Relaxed structures from a DFT study of C on As's site at the Ga core of the Lomer edge dislocation in GaAs (F-43m)

They can include metastable forms and reference structures, such as a clean host or a free molecule. Learned potentials proposed many of the starting structures, and made any amorphous part.

The defect in the dipole's cell (As279CGa280, charge +1), relaxed in r2SCAN:
560
Lattice="19.9079 -20.1493 -2.0116 19.9108 20.1493 1.9971 0 0 16.0337" pbc="T T T"
Ga 19.928 -18.008 -0.012
As 22.005 -16.567 -0.015
As 18.06 -16.508 -0.013
Ga 24.442 -12.3 -0.014
Ga 20.442 -12.246 -0.012
Ga 16.549 -12.132 -0.011
Ga 12.637 -11.968 -0.008
As 26.526 -10.91 -0.015
As 22.462 -10.822 -0.012
As 10.622 -10.659 -0.006
As 14.641 -10.663 -0.011
As 18.534 -10.743 -0.011
Ga 8.615 -6.655 -0.002
Ga 12.6 -6.659 -0.011
Ga 16.495 -6.537 -0.012
Ga 20.376 -6.474 -0.01
Ga 24.387 -6.48 -0.011
Ga 28.475 -6.396 -0.012
Ga 32.585 -6.394 -0.011
As 10.615 -5.351 -0.006
As 6.718 -5.202 0
As 14.495 -5.19 -0.009
As 18.363 -5.025 -0.008
As 22.328 -5.029 -0.009
As 26.365 -4.985 -0.011
As 34.692 -4.983 -0.012
As 30.529 -4.867 -0.011
Ga 11.639 -1.084 -0.004
Ga 9.122 -1.002 -0.006
Ga 15.646 -0.792 -0.005
Ga 1.572 -0.748 -0.003
Ga 5.804 -0.685 -0.005
Ga 19.695 -0.738 -0.006
Ga 23.74 -0.702 -0.008
Ga 37.33 -0.701 -0.016
Ga 27.829 -0.626 -0.01
Ga 33.234 -0.624 -0.014
Ga 7.732 1.485 1.665
As 5.125 -2.168 1.947
As 19.537 -19.406 1.994
Ga 18.293 -15.094 1.991
Ga 22.26 -15.15 1.989
As 24.373 -13.782 1.972
As 20.331 -13.672 1.991
As 16.479 -13.51 1.993
Ga 22.464 -9.376 1.992
Ga 26.511 -9.419 1.989
Ga 10.618 -9.316 1.997
Ga 14.633 -9.318 1.993
Ga 18.534 -9.348 1.992
As 8.611 -7.999 2.002
As 12.628 -7.998 1.995
As 16.579 -7.912 1.991
As 20.481 -7.899 1.994
As 24.475 -7.943 1.992
As 28.518 -7.895 1.992
Ga 10.583 -3.983 1.965
Ga 6.821 -3.839 2.013
Ga 14.337 -3.802 1.974
Ga 18.154 -3.612 1.995
Ga 22.137 -3.598 1.996
Ga 26.23 -3.53 1.994
Ga 34.828 -3.527 1.992
Ga 30.53 -3.373 1.993
As 8.758 -2.474 1.959
As 12.387 -2.435 1.956
As 16.104 -2.191 1.995
As 20.053 -2.144 1.997
As 24.067 -2.121 1.996
As 36.988 -2.119 1.988
As 28.23 -2.029 1.994
As 32.827 -2.027 1.991
Ga 13.032 1.972 1.986
Ga 3.993 2.085 1.981
Ga 17.194 2.102 2
Ga 21.208 2.145 1.999
Ga 25.142 2.205 1.997
Ga 35.916 2.207 1.987
Ga 28.799 2.683 1.992
Ga 32.261 2.685 1.991
As 10.678 3.036 1.966
As 6.19 3.398 1.953
As 15.032 3.459 2.005
As 19.121 3.58 2.003
As 23.085 3.639 2
As 26.779 3.938 1.994
As 34.28 3.94 1.988
As 30.529 4.283 1.991
Ga 8.611 7.67 1.983
Ga 12.658 7.709 2.001
Ga 16.72 7.862 2.005
Ga 20.708 7.899 2.003
Ga 24.602 8.015 1.998
Ga 28.517 8.18 1.994
As 10.624 9.215 1.998
As 14.645 9.264 2.004
As 18.698 9.335 2.004
As 22.616 9.4 2.001
As 26.513 9.484 1.998
Ga 24.639 13.598 2
Ga 16.765 13.677 2.001
Ga 20.771 13.677 2
As 18.82 15.123 1.998
As 22.781 15.119 1.997
As 7.674 0.485 3.938
Ga 10.669 4.571 3.935
Ga 19.94 -18.005 3.997
As 22.035 -16.57 3.994
As 18.068 -16.507 3.997
Ga 24.449 -12.318 3.983
Ga 20.444 -12.249 3.995
Ga 16.551 -12.132 3.997
Ga 12.637 -11.968 4
As 26.524 -10.915 3.991
As 22.469 -10.832 3.99
As 10.622 -10.659 4.002
As 14.642 -10.664 3.997
As 18.536 -10.744 3.996
Ga 8.626 -6.65 4.001
Ga 12.588 -6.64 3.988
Ga 16.49 -6.532 3.988
Ga 20.378 -6.477 3.999
Ga 24.389 -6.483 3.997
Ga 28.474 -6.398 3.997
Ga 32.583 -6.395 3.997
As 10.607 -5.319 3.979
As 6.716 -5.212 4.007
As 14.491 -5.181 3.98
As 18.364 -5.028 3.998
As 22.329 -5.031 3.999
As 26.365 -4.986 3.998
As 34.691 -4.983 3.996
As 30.528 -4.868 3.997
Ga 9.363 -1.241 3.987
Ga 11.803 -1.207 3.992
Ga 5.513 -0.863 4.002
Ga 15.666 -0.803 4.001
Ga 1.525 -0.742 4.006
Ga 19.7 -0.74 4.002
Ga 23.741 -0.702 4.001
Ga 37.313 -0.701 3.993
Ga 27.829 -0.625 3.998
Ga 33.229 -0.624 3.995
As 13.488 0.541 3.986
As 3.652 0.682 3.998
As 17.568 0.694 4.005
As 21.601 0.744 4.003
As 25.634 0.817 4.002
As 35.422 0.82 3.992
As 29.286 1.346 3.997
As 31.773 1.347 3.996
Ga 6.44 4.846 3.98
Ga 14.844 4.902 4.003
Ga 18.893 5.003 4.006
Ga 22.861 5.054 4.004
Ga 26.689 5.31 3.999
Ga 34.377 5.312 3.993
Ga 30.533 5.583 3.996
As 8.612 6.159 3.984
As 12.671 6.201 4.003
As 16.809 6.405 4.011
As 20.825 6.474 4.007
As 24.676 6.638 4.002
As 28.525 6.846 3.998
As 32.541 6.847 3.993
Ga 10.622 10.721 4.001
Ga 14.649 10.748 4.008
Ga 18.689 10.781 4.008
Ga 22.609 10.794 4.005
Ga 26.513 10.83 4.003
As 16.681 12.217 4.006
As 24.562 12.226 4.003
As 12.632 12.258 4.005
As 20.671 12.252 4.004
Ga 19.01 16.554 4.001
Ga 22.995 16.551 3.985
As 21.088 18.004 3.998
As 19.543 -19.405 6.002
Ga 18.291 -15.091 6.001
Ga 22.256 -15.149 6
As 24.351 -13.758 5.999
As 20.328 -13.67 6
As 16.477 -13.507 6.003
Ga 22.471 -9.387 6
Ga 26.511 -9.425 6.001
Ga 10.62 -9.313 6.004
Ga 14.63 -9.311 5.997
Ga 18.533 -9.346 5.998
As 8.614 -7.994 6.006
As 12.626 -7.987 5.995
As 16.578 -7.907 5.995
As 20.486 -7.905 6.001
As 24.477 -7.947 6.001
As 28.517 -7.898 6.001
Ga 10.597 -4.013 6
Ga 6.826 -3.856 6.015
Ga 14.375 -3.838 5.996
Ga 18.165 -3.618 6.003
Ga 22.142 -3.6 6.003
Ga 26.231 -3.53 6.002
Ga 34.824 -3.528 6
Ga 30.529 -3.374 6.001
As 8.773 -2.502 6.003
As 12.426 -2.491 6
As 5.09 -2.222 6.018
As 16.117 -2.2 6.003
As 20.06 -2.146 6.006
As 24.07 -2.121 6.004
As 36.981 -2.12 5.998
As 28.23 -2.029 6.002
As 32.824 -2.028 5.999
Ga 8.176 1.901 5.96
Ga 13.04 1.895 6.002
Ga 4.036 2.08 6
Ga 17.18 2.095 6.008
Ga 21.201 2.144 6.007
Ga 25.139 2.206 6.006
Ga 35.92 2.208 5.996
Ga 28.798 2.684 6.001
Ga 32.263 2.685 5.999
As 10.623 3.087 5.988
As 6.228 3.443 6.002
As 14.996 3.453 6.012
As 19.107 3.578 6.012
As 23.079 3.639 6.009
As 26.777 3.939 6.003
As 34.283 3.94 5.998
As 30.53 4.284 6
Ga 8.611 7.673 5.992
Ga 12.644 7.696 6.006
Ga 16.714 7.858 6.013
Ga 20.705 7.898 6.011
Ga 24.601 8.015 6.007
Ga 28.517 8.181 6.002
As 10.621 9.214 6.005
As 14.635 9.255 6.011
As 18.692 9.332 6.012
As 22.614 9.399 6.009
As 26.512 9.483 6.006
Ga 24.632 13.595 6.008
Ga 16.765 13.677 6.009
Ga 20.774 13.682 6.003
As 18.82 15.123 6.005
As 22.785 15.128 5.993
Ga 19.94 -18.006 8.007
As 22.035 -16.57 8.005
As 18.068 -16.508 8.005
Ga 24.448 -12.317 8.017
Ga 20.441 -12.246 8.005
Ga 16.547 -12.127 8.006
Ga 12.637 -11.964 8.008
As 26.524 -10.914 8.011
As 22.468 -10.831 8.01
As 10.623 -10.654 8.01
As 14.639 -10.655 8.005
As 18.532 -10.739 8.005
Ga 8.627 -6.658 8.015
Ga 12.599 -6.654 8.005
Ga 16.501 -6.544 8.004
Ga 20.381 -6.478 8.004
Ga 24.39 -6.484 8.005
Ga 28.474 -6.398 8.006
Ga 32.581 -6.396 8.005
As 10.617 -5.34 8.011
As 6.717 -5.218 8.016
As 14.505 -5.198 8.007
As 18.368 -5.03 8.007
As 22.331 -5.032 8.007
As 26.366 -4.986 8.006
As 34.688 -4.984 8.004
As 30.527 -4.868 8.005
Ga 9.387 -1.23 8.01
Ga 11.822 -1.23 8.013
Ga 5.541 -0.822 8.013
Ga 15.681 -0.818 8.011
Ga 1.526 -0.748 8.014
Ga 19.702 -0.742 8.01
Ga 23.741 -0.702 8.009
Ga 37.314 -0.701 8.001
Ga 27.829 -0.625 8.007
Ga 33.229 -0.624 8.003
As 7.738 0.531 8.008
As 13.493 0.524 8.019
As 3.66 0.689 8.012
As 17.568 0.694 8.015
As 21.6 0.745 8.011
As 25.633 0.818 8.01
As 35.423 0.82 8
As 29.286 1.346 8.005
As 31.773 1.347 8.004
Ga 10.617 4.596 8.014
Ga 6.41 4.888 8.011
Ga 14.83 4.895 8.017
Ga 18.886 5.003 8.015
Ga 22.858 5.055 8.013
Ga 26.687 5.312 8.008
Ga 34.376 5.314 8.002
Ga 30.532 5.584 8.005
As 8.588 6.183 8.012
As 12.652 6.191 8.015
As 16.798 6.4 8.018
As 20.82 6.474 8.016
As 24.674 6.639 8.011
As 28.524 6.848 8.007
As 32.539 6.849 8.002
Ga 10.619 10.717 8.013
Ga 14.646 10.744 8.014
Ga 18.688 10.781 8.013
Ga 22.607 10.792 8.013
Ga 26.516 10.833 8.008
As 16.678 12.215 8.012
As 24.561 12.224 8.01
As 12.63 12.255 8.013
As 20.67 12.253 8.007
Ga 22.961 16.518 8.012
Ga 19.002 16.552 8.01
As 21.077 18 8.007
As 19.537 -19.406 10.01
Ga 18.292 -15.092 10.009
Ga 22.259 -15.149 10.011
As 24.372 -13.782 10.026
As 20.33 -13.671 10.008
As 16.478 -13.508 10.009
Ga 22.463 -9.376 10.009
Ga 26.51 -9.419 10.013
Ga 10.62 -9.313 10.016
Ga 14.629 -9.31 10.012
Ga 18.531 -9.344 10.011
As 8.614 -7.994 10.023
As 12.625 -7.987 10.018
As 16.576 -7.906 10.016
As 20.48 -7.898 10.011
As 24.475 -7.943 10.011
As 28.518 -7.895 10.011
Ga 10.597 -4.014 10.02
Ga 6.826 -3.856 10.021
Ga 14.376 -3.838 10.014
Ga 18.165 -3.618 10.012
Ga 22.142 -3.6 10.011
Ga 26.231 -3.53 10.01
Ga 34.824 -3.528 10.008
Ga 30.529 -3.374 10.009
As 8.774 -2.503 10.011
As 12.426 -2.491 10.032
As 5.091 -2.222 10.007
As 16.117 -2.201 10.021
As 20.059 -2.146 10.015
As 24.07 -2.121 10.012
As 36.981 -2.12 10.005
As 28.23 -2.029 10.01
As 32.824 -2.028 10.007
Ga 13.04 1.893 10.031
Ga 4.036 2.08 10.024
Ga 17.18 2.095 10.02
Ga 21.201 2.144 10.016
Ga 25.139 2.205 10.014
Ga 35.92 2.208 10.004
Ga 28.798 2.684 10.009
Ga 32.263 2.685 10.008
As 10.622 3.087 10.039
As 6.228 3.442 10.017
As 14.995 3.453 10.026
As 19.107 3.578 10.02
As 23.079 3.639 10.017
As 26.777 3.938 10.011
As 34.283 3.94 10.006
As 30.53 4.283 10.008
Ga 8.611 7.673 10.033
Ga 12.643 7.696 10.022
Ga 16.715 7.86 10.019
Ga 20.705 7.898 10.019
Ga 24.602 8.018 10.015
Ga 28.518 8.184 10.01
As 10.621 9.214 10.021
As 14.635 9.255 10.017
As 18.694 9.335 10.019
As 22.614 9.399 10.017
As 26.513 9.488 10.014
Ga 24.632 13.59 10.017
Ga 16.761 13.676 10.016
Ga 20.761 13.668 10.016
As 18.815 15.12 10.014
As 22.768 15.106 10.014
Ga 8.175 1.901 10.061
Ga 19.927 -18.008 12.016
As 22.005 -16.566 12.014
As 18.059 -16.508 12.014
Ga 24.441 -12.3 12.013
Ga 20.442 -12.246 12.012
Ga 16.549 -12.131 12.013
Ga 12.637 -11.967 12.016
As 26.526 -10.91 12.017
As 22.462 -10.822 12.012
As 10.622 -10.658 12.019
As 14.641 -10.663 12.013
As 18.533 -10.742 12.013
Ga 8.626 -6.651 12.028
Ga 12.588 -6.641 12.022
Ga 16.488 -6.532 12.022
Ga 20.376 -6.475 12.015
Ga 24.387 -6.48 12.014
Ga 28.475 -6.396 12.015
Ga 32.585 -6.394 12.014
As 10.607 -5.319 12.042
As 6.717 -5.211 12.026
As 14.49 -5.18 12.035
As 18.362 -5.026 12.019
As 22.328 -5.03 12.016
As 26.365 -4.985 12.015
As 34.692 -4.983 12.013
As 30.528 -4.867 12.014
Ga 9.361 -1.243 12.035
Ga 11.802 -1.209 12.033
Ga 5.513 -0.863 12.025
Ga 15.667 -0.804 12.022
Ga 1.525 -0.743 12.022
Ga 19.7 -0.74 12.018
Ga 23.74 -0.702 12.017
Ga 37.313 -0.701 12.009
Ga 27.829 -0.626 12.015
Ga 33.229 -0.624 12.011
As 3.652 0.681 12.026
As 17.567 0.694 12.025
As 21.6 0.744 12.02
As 25.634 0.817 12.018
As 35.421 0.819 12.008
As 29.286 1.345 12.013
As 31.773 1.346 12.012
Ga 6.439 4.845 12.041
Ga 14.843 4.902 12.031
Ga 18.893 5.003 12.024
Ga 22.861 5.055 12.021
Ga 26.689 5.311 12.015
Ga 34.377 5.313 12.009
Ga 30.533 5.584 12.012
As 8.611 6.159 12.041
As 12.67 6.2 12.027
As 16.809 6.405 12.024
As 20.825 6.475 12.024
As 24.676 6.639 12.018
As 28.525 6.848 12.013
As 32.54 6.849 12.009
Ga 10.622 10.721 12.026
Ga 14.649 10.748 12.02
Ga 18.689 10.781 12.024
Ga 22.608 10.793 12.022
Ga 26.516 10.833 12.02
As 16.68 12.217 12.02
As 24.561 12.224 12.022
As 12.631 12.257 12.022
As 20.67 12.253 12.025
Ga 22.961 16.518 12.015
Ga 19.001 16.551 12.018
As 21.077 18 12.016
As 7.674 0.485 12.079
As 13.487 0.54 12.053
Ga 10.668 4.57 12.092
As 19.57 -19.414 14.019
Ga 18.288 -15.092 14.017
Ga 22.25 -15.145 14.017
As 24.348 -13.751 14.016
As 20.324 -13.667 14.016
As 16.476 -13.508 14.018
Ga 22.465 -9.376 14.017
Ga 26.509 -9.416 14.018
Ga 10.618 -9.316 14.023
Ga 14.633 -9.318 14.017
Ga 18.534 -9.348 14.018
As 8.611 -7.999 14.028
As 12.628 -7.998 14.018
As 16.579 -7.912 14.021
As 20.48 -7.899 14.019
As 24.474 -7.941 14.018
As 28.519 -7.894 14.018
Ga 6.821 -3.84 14.024
Ga 14.336 -3.801 14.037
Ga 18.153 -3.612 14.021
Ga 22.137 -3.598 14.02
Ga 26.23 -3.529 14.019
Ga 34.829 -3.527 14.017
Ga 30.531 -3.373 14.018
As 16.104 -2.191 14.03
As 20.052 -2.144 14.024
As 24.067 -2.12 14.021
As 36.988 -2.119 14.015
As 28.23 -2.029 14.019
As 32.827 -2.027 14.016
Ga 13.031 1.97 14.046
Ga 3.992 2.085 14.043
Ga 17.193 2.101 14.028
Ga 21.208 2.145 14.024
Ga 25.142 2.205 14.022
Ga 35.915 2.207 14.012
Ga 28.799 2.683 14.018
Ga 32.261 2.685 14.016
As 15.031 3.458 14.034
As 19.121 3.579 14.029
As 23.085 3.639 14.025
As 26.779 3.938 14.02
As 34.28 3.94 14.014
As 30.529 4.284 14.016
Ga 8.611 7.67 14.042
Ga 12.658 7.709 14.027
Ga 16.72 7.861 14.027
Ga 20.708 7.898 14.027
Ga 24.602 8.015 14.023
Ga 28.518 8.181 14.018
As 10.623 9.215 14.028
As 14.645 9.264 14.024
As 18.697 9.334 14.028
As 22.616 9.4 14.026
As 26.513 9.484 14.022
Ga 24.633 13.595 14.026
Ga 16.765 13.677 14.025
Ga 20.774 13.682 14.029
As 18.82 15.123 14.023
As 22.785 15.128 14.034
Ga 10.583 -3.985 14.053
As 8.76 -2.476 14.057
As 12.386 -2.435 14.08
As 5.125 -2.169 14.078
As 10.677 3.035 14.062
As 6.189 3.398 14.067
Ga 7.733 1.486 14.353
C 7.616 0.379 16.025
As 13.47 0.548 16.037
As 3.735 0.651 16.028
As 17.561 0.693 16.032
As 21.599 0.743 16.028
As 25.634 0.817 16.026
As 35.432 0.817 16.017
As 29.288 1.344 16.021
As 31.775 1.346 16.02
Ga 10.736 4.567 16.03
Ga 6.401 4.887 16.028
Ga 14.858 4.908 16.034
Ga 18.9 5.004 16.032
Ga 22.864 5.054 16.029
Ga 26.69 5.31 16.024
Ga 34.375 5.312 16.018
Ga 30.533 5.583 16.021
As 8.619 6.144 16.029
As 12.695 6.223 16.032
As 16.82 6.41 16.034
As 20.83 6.476 16.032
As 24.678 6.639 16.027
As 28.525 6.847 16.023
As 32.539 6.848 16.018
Ga 10.624 10.722 16.03
Ga 14.651 10.749 16.031
Ga 18.69 10.781 16.032
Ga 22.61 10.794 16.031
Ga 26.513 10.83 16.027
As 16.682 12.218 16.03
As 24.563 12.226 16.03
As 12.633 12.259 16.03
As 20.671 12.253 16.03
Ga 19.01 16.554 16.027
Ga 22.995 16.55 16.043
As 21.088 18.003 16.025
